Relaxed structures from a DFT study of these cases:
- imidazole adsorbed on bare W(110)
- the reaction imidazole → C3H3N2* + H* (by C-H scission) on bare W(110)
- the reaction imidazole → N2C3H3* + H* (by N-H scission) on bare W(110)

They can include metastable forms and reference structures, such as a clean host or a free molecule. Learned potentials proposed many of the starting structures, and made any amorphous part.

A slab (C3H4N2W64), relaxed in r2SCAN+rVV10 with the first 32 atoms held:
73
Lattice="10.9511 0 0 -3.6504 10.3248 0 0 0 25" pbc="T T F"
W 0.913 1.291 6
W 3.65 1.291 6
W 6.388 1.291 6
W 9.126 1.291 6
W 0 3.872 6
W 2.738 3.872 6
W 5.476 3.872 6
W 8.213 3.872 6
W -0.913 6.453 6
W 1.825 6.453 6
W 4.563 6.453 6
W 7.301 6.453 6
W -1.825 9.034 6
W 0.913 9.034 6
W 3.65 9.034 6
W 6.388 9.034 6
W 0 0 8.235
W 2.738 0 8.235
W 5.476 0 8.235
W 8.213 0 8.235
W -0.913 2.581 8.235
W 1.825 2.581 8.235
W 4.563 2.581 8.235
W 7.301 2.581 8.235
W -1.825 5.162 8.235
W 0.913 5.162 8.235
W 3.65 5.162 8.235
W 6.388 5.162 8.235
W -2.738 7.744 8.235
W 0 7.744 8.235
W 2.738 7.744 8.235
W 5.476 7.744 8.235
W 8.194 3.844 10.443
W 0.923 9.059 10.447
W 0.916 1.289 10.479
W 3.641 1.301 10.481
W 6.385 1.291 10.48
W 9.128 1.287 10.476
W -0.009 3.875 10.49
W 2.725 3.877 10.475
W 5.467 3.872 10.476
W -0.93 6.441 10.491
W 7.3 6.449 10.481
W 1.811 6.457 10.488
W 4.557 6.456 10.471
W -1.816 9.027 10.504
W 3.661 9.032 10.473
W 6.402 9.025 10.478
W 5.496 0.042 12.6
W 8.229 0.007 12.639
W 1.814 2.584 12.649
W 4.552 2.594 12.647
W 7.301 2.587 12.626
W 10.034 2.587 12.632
W 3.622 5.18 12.64
W 6.37 5.155 12.627
W 5.481 7.732 12.644
W 2.764 7.765 12.648
W -3.645 10.32 12.643
W 2.734 0.026 12.679
W 9.064 5.118 12.671
W 0.95 5.17 12.724
W 0.089 7.843 12.676
W 8.154 7.772 12.76
N 0.021 6.267 14.303
C -1.399 6.087 14.595
C -0.73 8.381 14.708
N -1.924 7.495 14.755
C 0.468 7.543 14.772
H -0.825 9.311 15.264
H 1.33 7.638 15.424
H -1.568 5.524 15.52
H -2.495 7.602 15.59

A slab (C3H4N2W64), relaxed in r2SCAN+rVV10 with the first 32 atoms held:
73
Lattice="10.9511 0 0 -3.6504 10.3248 0 0 0 25" pbc="T T F"
W 0.913 1.291 6
W 3.65 1.291 6
W 6.388 1.291 6
W 9.126 1.291 6
W 0 3.872 6
W 2.738 3.872 6
W 5.476 3.872 6
W 8.213 3.872 6
W -0.913 6.453 6
W 1.825 6.453 6
W 4.563 6.453 6
W 7.301 6.453 6
W -1.825 9.034 6
W 0.913 9.034 6
W 3.65 9.034 6
W 6.388 9.034 6
W 0 0 8.235
W 2.738 0 8.235
W 5.476 0 8.235
W 8.213 0 8.235
W -0.913 2.581 8.235
W 1.825 2.581 8.235
W 4.563 2.581 8.235
W 7.301 2.581 8.235
W -1.825 5.162 8.235
W 0.913 5.162 8.235
W 3.65 5.162 8.235
W 6.388 5.162 8.235
W -2.738 7.744 8.235
W 0 7.744 8.235
W 2.738 7.744 8.235
W 5.476 7.744 8.235
W 0.912 1.289 10.473
W 3.635 1.275 10.455
W 6.381 1.296 10.488
W 9.114 1.298 10.478
W 0.004 3.87 10.472
W 2.747 3.864 10.483
W 5.484 3.864 10.484
W 8.205 3.884 10.493
W -0.903 6.448 10.484
W 1.831 6.448 10.476
W 4.574 6.443 10.483
W 7.312 6.465 10.455
W -1.825 9.032 10.484
W 0.917 9.029 10.483
W 3.652 9.031 10.469
W 6.386 9.037 10.474
W 0.006 0.006 12.643
W 2.75 0.001 12.631
W -0.898 2.574 12.631
W 1.836 2.573 12.634
W -1.799 5.172 12.642
W 0.928 5.15 12.643
W 2.748 7.728 12.644
W -2.728 7.758 12.618
W 5.47 7.776 12.628
W 1.829 10.295 12.629
W 4.562 10.303 12.64
W 7.357 2.527 12.738
W 4.55 2.553 12.719
W 3.644 5.159 12.658
W 6.414 5.229 12.729
W 0.005 7.733 12.65
C 4.985 4.313 14.525
C 5.325 2.861 14.741
C 7.236 4.268 14.693
N 6.819 2.876 14.813
N 6.145 5.115 14.791
H 4.075 4.721 14.994
H 8.156 4.541 15.202
H 7.229 2.35 15.576
H 4.882 2.359 15.599

A slab (C3H4N2W64), relaxed in r2SCAN+rVV10 with the first 32 atoms held:
73
Lattice="10.9511 0 0 -3.6504 10.3248 0 0 0 25" pbc="T T F"
W 0.913 1.291 6
W 3.65 1.291 6
W 6.388 1.291 6
W 9.126 1.291 6
W 0 3.872 6
W 2.738 3.872 6
W 5.476 3.872 6
W 8.213 3.872 6
W -0.913 6.453 6
W 1.825 6.453 6
W 4.563 6.453 6
W 7.301 6.453 6
W -1.825 9.034 6
W 0.913 9.034 6
W 3.65 9.034 6
W 6.388 9.034 6
W 0 0 8.235
W 2.738 0 8.235
W 5.476 0 8.235
W 8.213 0 8.235
W -0.913 2.581 8.235
W 1.825 2.581 8.235
W 4.563 2.581 8.235
W 7.301 2.581 8.235
W -1.825 5.162 8.235
W 0.913 5.162 8.235
W 3.65 5.162 8.235
W 6.388 5.162 8.235
W -2.738 7.744 8.235
W 0 7.744 8.235
W 2.738 7.744 8.235
W 5.476 7.744 8.235
W 0.907 1.281 10.46
W 3.632 1.288 10.485
W 6.375 1.3 10.481
W 9.121 1.289 10.476
W 0.014 3.86 10.484
W 2.75 3.867 10.49
W 5.467 3.878 10.486
W 8.217 3.871 10.465
W -0.906 6.45 10.472
W 1.838 6.445 10.483
W 4.573 6.465 10.459
W 7.307 6.452 10.48
W -1.82 9.027 10.482
W 0.916 9.03 10.467
W 3.651 9.036 10.477
W 6.389 9.036 10.484
W 7.313 2.593 12.637
W 10.006 2.571 12.624
W -1.81 5.156 12.638
W 0.898 5.169 12.644
W 6.416 5.172 12.613
W -2.729 7.74 12.647
W 0.019 7.733 12.64
W 5.484 7.748 12.636
W 2.746 7.752 12.629
W -0.911 10.293 12.618
W 1.827 10.319 12.637
W 4.562 10.319 12.647
W 7.298 10.316 12.625
W 4.595 2.56 12.741
W 3.682 5.208 12.717
W 1.784 2.543 12.765
C 2.024 4.234 14.489
N 1.844 2.856 14.823
C 4.153 3.316 14.817
N 3.433 4.607 14.782
C 3.114 2.3 14.856
H 1.288 4.897 14.976
H 3.24 1.317 15.288
H 4.995 3.295 15.498
H 3.552 5.193 15.602

A slab (C3H4N2W64), relaxed in r2SCAN+rVV10 with the first 32 atoms held:
73
Lattice="10.9511 0 0 -3.6504 10.3248 0 0 0 25" pbc="T T F"
W 0.913 1.291 6
W 3.65 1.291 6
W 6.388 1.291 6
W 9.126 1.291 6
W 0 3.872 6
W 2.738 3.872 6
W 5.476 3.872 6
W 8.213 3.872 6
W -0.913 6.453 6
W 1.825 6.453 6
W 4.563 6.453 6
W 7.301 6.453 6
W -1.825 9.034 6
W 0.913 9.034 6
W 3.65 9.034 6
W 6.388 9.034 6
W 0 0 8.235
W 2.738 0 8.235
W 5.476 0 8.235
W 8.213 0 8.235
W -0.913 2.581 8.235
W 1.825 2.581 8.235
W 4.563 2.581 8.235
W 7.301 2.581 8.235
W -1.825 5.162 8.235
W 0.913 5.162 8.235
W 3.65 5.162 8.235
W 6.388 5.162 8.235
W -2.738 7.744 8.235
W 0 7.744 8.235
W 2.738 7.744 8.235
W 5.476 7.744 8.235
W 0.904 1.295 10.484
W 3.639 1.278 10.455
W 6.377 1.3 10.483
W 9.121 1.295 10.476
W -0.004 3.873 10.471
W 2.745 3.859 10.493
W 5.467 3.88 10.483
W 8.204 3.88 10.482
W 1.837 6.446 10.478
W 4.57 6.448 10.489
W -0.912 6.454 10.473
W 7.316 6.469 10.454
W -1.825 9.037 10.483
W 0.914 9.031 10.474
W 3.649 9.037 10.469
W 6.384 9.039 10.483
W -0.005 0.011 12.65
W 8.203 0.016 12.643
W 1.799 2.572 12.641
W 10.025 2.594 12.642
W 0.9 5.171 12.632
W 9.116 5.171 12.633
W -0.006 7.738 12.643
W 8.202 7.742 12.63
W 2.741 7.765 12.639
W 5.472 7.773 12.629
W -0.922 10.31 12.618
W 1.831 10.293 12.628
W 4.538 2.514 12.728
W 7.308 2.585 12.655
W 3.595 5.216 12.74
W 6.405 5.193 12.719
C 5.97 3.43 14.521
C 3.72 3.474 14.697
C 5.63 4.882 14.739
N 4.81 2.627 14.79
N 4.136 4.866 14.814
H 6.879 3.021 14.992
H 2.8 3.201 15.207
H 3.727 5.394 15.576
H 6.074 5.383 15.597

A slab (C3H4N2W64), relaxed in r2SCAN+rVV10 with the first 32 atoms held:
73
Lattice="10.9511 0 0 -3.6504 10.3248 0 0 0 25" pbc="T T F"
W 0.913 1.291 6
W 3.65 1.291 6
W 6.388 1.291 6
W 9.126 1.291 6
W 0 3.872 6
W 2.738 3.872 6
W 5.476 3.872 6
W 8.213 3.872 6
W -0.913 6.453 6
W 1.825 6.453 6
W 4.563 6.453 6
W 7.301 6.453 6
W -1.825 9.034 6
W 0.913 9.034 6
W 3.65 9.034 6
W 6.388 9.034 6
W 0 0 8.235
W 2.738 0 8.235
W 5.476 0 8.235
W 8.213 0 8.235
W -0.913 2.581 8.235
W 1.825 2.581 8.235
W 4.563 2.581 8.235
W 7.301 2.581 8.235
W -1.825 5.162 8.235
W 0.913 5.162 8.235
W 3.65 5.162 8.235
W 6.388 5.162 8.235
W -2.738 7.744 8.235
W 0 7.744 8.235
W 2.738 7.744 8.235
W 5.476 7.744 8.235
W 0.91 1.292 10.476
W 3.649 1.289 10.472
W 6.373 1.301 10.487
W 9.124 1.29 10.475
W 0.001 3.872 10.475
W 2.753 3.86 10.487
W 5.476 3.872 10.472
W 8.216 3.87 10.476
W -0.912 6.452 10.481
W 1.825 6.452 10.475
W 4.561 6.455 10.475
W 7.302 6.454 10.477
W -1.825 9.034 10.478
W 0.915 9.032 10.475
W 3.651 9.036 10.475
W 6.387 9.035 10.481
W 8.209 0.001 12.644
W -0.912 2.581 12.643
W 1.815 2.57 12.627
W 7.315 2.593 12.628
W -1.818 5.165 12.646
W 0.917 5.16 12.644
W 3.657 5.18 12.625
W 6.401 5.179 12.618
W 0 7.738 12.646
W 2.738 7.743 12.644
W 5.475 7.749 12.646
W -0.924 10.31 12.622
W 1.819 10.307 12.625
W 7.294 10.322 12.645
W -2.738 7.742 12.652
W 4.563 2.581 12.784
N 4.583 2.586 14.998
H 5.374 4.53 15.422
H 3.791 0.645 15.465
C 4.168 1.578 15.85
C 4.994 3.584 15.772
C 4.334 1.981 17.139
N 4.855 3.251 17.067
H 5.097 3.844 17.842
H 4.135 1.489 18.074

A slab (C3H4N2W64), relaxed in r2SCAN+rVV10 with the first 32 atoms held:
73
Lattice="10.9511 0 0 -3.6504 10.3248 0 0 0 25" pbc="T T F"
W 0.913 1.291 6
W 3.65 1.291 6
W 6.388 1.291 6
W 9.126 1.291 6
W 0 3.872 6
W 2.738 3.872 6
W 5.476 3.872 6
W 8.213 3.872 6
W -0.913 6.453 6
W 1.825 6.453 6
W 4.563 6.453 6
W 7.301 6.453 6
W -1.825 9.034 6
W 0.913 9.034 6
W 3.65 9.034 6
W 6.388 9.034 6
W 0 0 8.235
W 2.738 0 8.235
W 5.476 0 8.235
W 8.213 0 8.235
W -0.913 2.581 8.235
W 1.825 2.581 8.235
W 4.563 2.581 8.235
W 7.301 2.581 8.235
W -1.825 5.162 8.235
W 0.913 5.162 8.235
W 3.65 5.162 8.235
W 6.388 5.162 8.235
W -2.738 7.744 8.235
W 0 7.744 8.235
W 2.738 7.744 8.235
W 5.476 7.744 8.235
W 0.911 1.292 10.481
W 3.65 1.29 10.477
W 6.39 1.288 10.474
W 9.127 1.291 10.474
W -0.001 3.871 10.475
W 2.735 3.873 10.476
W 5.475 3.872 10.473
W 8.2 3.883 10.485
W 4.577 6.443 10.486
W -0.911 6.452 10.476
W 1.827 6.453 10.475
W 7.302 6.454 10.473
W -1.825 9.035 10.478
W 0.914 9.033 10.481
W 3.65 9.033 10.475
W 6.387 9.036 10.474
W 0.001 0.006 12.645
W 8.213 0 12.643
W 1.819 2.578 12.646
W 4.549 2.565 12.62
W 7.295 2.562 12.621
W 10.034 2.583 12.644
W -1.814 5.173 12.627
W 0.913 5.162 12.642
W 3.636 5.151 12.628
W 0.006 7.747 12.645
W 2.742 7.743 12.645
W -2.727 7.758 12.623
W 5.48 7.761 12.623
W 1.825 10.32 12.646
W 2.738 0.001 12.652
W 6.388 5.162 12.78
N 6.374 5.14 14.996
H 5.66 3.164 15.407
H 7.093 7.107 15.472
C 6.006 4.122 15.764
C 6.752 6.158 15.852
N 6.141 4.449 17.06
C 6.61 5.74 17.139
H 5.93 3.84 17.832
H 6.794 6.232 18.077

A slab (C3H4N2W64), relaxed in r2SCAN+rVV10 with the first 32 atoms held:
73
Lattice="10.9511 0 0 -3.6504 10.3248 0 0 0 25" pbc="T T F"
W 0.913 1.291 6
W 3.65 1.291 6
W 6.388 1.291 6
W 9.126 1.291 6
W 0 3.872 6
W 2.738 3.872 6
W 5.476 3.872 6
W 8.213 3.872 6
W -0.913 6.453 6
W 1.825 6.453 6
W 4.563 6.453 6
W 7.301 6.453 6
W -1.825 9.034 6
W 0.913 9.034 6
W 3.65 9.034 6
W 6.388 9.034 6
W 0 0 8.235
W 2.738 0 8.235
W 5.476 0 8.235
W 8.213 0 8.235
W -0.913 2.581 8.235
W 1.825 2.581 8.235
W 4.563 2.581 8.235
W 7.301 2.581 8.235
W -1.825 5.162 8.235
W 0.913 5.162 8.235
W 3.65 5.162 8.235
W 6.388 5.162 8.235
W -2.738 7.744 8.235
W 0 7.744 8.235
W 2.738 7.744 8.235
W 5.476 7.744 8.235
W 8.187 3.838 10.434
W 0.919 1.291 10.481
W 3.641 1.3 10.48
W 6.383 1.288 10.479
W 9.125 1.289 10.478
W -0.01 3.877 10.498
W 2.724 3.878 10.479
W 5.464 3.87 10.474
W -0.922 6.445 10.485
W 1.81 6.462 10.491
W 4.562 6.456 10.469
W 7.302 6.45 10.479
W -1.81 9.025 10.509
W 3.662 9.033 10.473
W 6.402 9.028 10.478
W 0.919 9.052 10.458
W 0.005 0.007 12.642
W 5.498 0.034 12.605
W 8.227 0.019 12.639
W 4.547 2.595 12.642
W 7.298 2.587 12.628
W 9.026 5.12 12.64
W 3.637 5.182 12.64
W 6.364 5.162 12.63
W 5.496 7.748 12.645
W 2.779 7.775 12.627
W 2.732 0.034 12.68
W 1.823 2.579 12.663
W 10.013 2.59 12.653
W 0.979 5.192 12.747
W 0.072 7.834 12.734
W 8.158 7.797 12.743
H 0.545 3.484 13.759
C -1.3 6.407 14.17
N 0.086 6.383 14.393
N -1.883 7.61 14.777
C -0.699 8.499 14.785
C 0.486 7.645 14.878
H -0.796 9.438 15.324
H 1.406 7.772 15.431
H -2.386 7.463 15.653

A slab (C3H4N2W64), relaxed in r2SCAN+rVV10 with the first 32 atoms held:
73
Lattice="10.9511 0 0 -3.6504 10.3248 0 0 0 25" pbc="T T F"
W 0.913 1.291 6
W 3.65 1.291 6
W 6.388 1.291 6
W 9.126 1.291 6
W 0 3.872 6
W 2.738 3.872 6
W 5.476 3.872 6
W 8.213 3.872 6
W -0.913 6.453 6
W 1.825 6.453 6
W 4.563 6.453 6
W 7.301 6.453 6
W -1.825 9.034 6
W 0.913 9.034 6
W 3.65 9.034 6
W 6.388 9.034 6
W 0 0 8.235
W 2.738 0 8.235
W 5.476 0 8.235
W 8.213 0 8.235
W -0.913 2.581 8.235
W 1.825 2.581 8.235
W 4.563 2.581 8.235
W 7.301 2.581 8.235
W -1.825 5.162 8.235
W 0.913 5.162 8.235
W 3.65 5.162 8.235
W 6.388 5.162 8.235
W -2.738 7.744 8.235
W 0 7.744 8.235
W 2.738 7.744 8.235
W 5.476 7.744 8.235
W 0.905 1.277 10.458
W 3.631 1.297 10.486
W 6.377 1.299 10.478
W 9.121 1.291 10.477
W 0.014 3.855 10.487
W 2.743 3.868 10.483
W 5.465 3.886 10.486
W 8.217 3.869 10.465
W 1.842 6.447 10.483
W 7.308 6.449 10.476
W -0.907 6.45 10.471
W 4.576 6.464 10.459
W -1.822 9.028 10.476
W 0.914 9.033 10.464
W 3.65 9.038 10.483
W 6.388 9.032 10.486
W 5.452 0.012 12.629
W 7.298 2.572 12.634
W 10.011 2.563 12.623
W -1.823 5.155 12.633
W 0.886 5.193 12.629
W 6.417 5.169 12.616
W -2.734 7.739 12.642
W 5.5 7.733 12.635
W 0.012 7.754 12.637
W 2.729 7.779 12.639
W -3.644 10.316 12.625
W -0.917 10.299 12.62
W 8.21 0.006 12.672
W 4.574 2.572 12.709
W 1.795 2.555 12.772
W 3.672 5.187 12.763
H 4.212 8.634 13.738
C 2.05 4.372 14.492
C 3.316 2.586 14.83
N 1.965 2.993 14.795
C 4.152 3.768 14.833
N 3.324 4.908 14.796
H 1.17 4.995 14.805
H 3.56 1.666 15.342
H 5.102 3.84 15.34
